Relaxed surfaces of Ti2TaTl (P4/mmm)

Miller indices refer to the conventional cell with roughly a = 3.4 Å, c = 6.6 Å. A slab's termination, or an adsorbate's site, needn't be the most stable one. Unless it was free, the lattice is the bulk crystal's, which may come from another functional.

A (103) slab (12 Ta, 24 Ti and 12 Tl atoms), relaxed in r2SCAN with the first 20 atoms held:
48
Lattice="6.7283 0 0 3.3642 12.0342 0 0 0 25.3165" pbc="T T F"
Ti 3.364 4.385 10.537
Ti 6.728 4.385 10.537
Tl 5.046 6.766 11.115
Tl 8.41 6.766 11.115
Ti 3.364 9.147 11.693
Ti 6.728 9.147 11.693
Ta 5.046 11.372 12.031
Ta 8.41 11.372 12.031
Ti 3.364 1.564 12.369
Ti 6.728 1.564 12.369
Tl 1.682 3.945 12.947
Tl 5.046 3.945 12.947
Ti 3.364 6.326 13.525
Ti 6.728 6.326 13.525
Ta 5.046 8.551 13.863
Ta 8.41 8.551 13.863
Ti 3.364 10.777 14.202
Ti 6.728 10.777 14.202
Tl 1.682 1.123 14.779
Tl 5.046 1.123 14.779
Tl 1.682 0.452 7.365
Tl 5.046 0.452 7.365
Ti 3.364 2.767 8.025
Ti 6.728 2.767 8.025
Ta 1.682 4.901 8.447
Ta 5.046 4.901 8.447
Ti 3.364 7.074 8.733
Ti 6.728 7.074 8.733
Tl 5.046 9.536 9.04
Tl 8.41 9.536 9.04
Ti 3.364 11.897 9.836
Ti 6.728 11.897 9.836
Ta 1.682 2.139 10.197
Ta 5.046 2.139 10.197
Ti 3.364 3.493 15.308
Ti 6.728 3.493 15.308
Ta 1.682 5.735 15.664
Ta 5.046 5.735 15.664
Ti 3.364 7.973 16.095
Ti 6.728 7.973 16.095
Tl 5.046 10.408 16.755
Tl 8.41 10.408 16.755
Ti 3.364 0.842 17.185
Ti 6.728 0.842 17.185
Ta 1.682 3.052 17.411
Ta 5.046 3.052 17.411
Ti 3.364 5.222 17.746
Ti 6.728 5.222 17.746
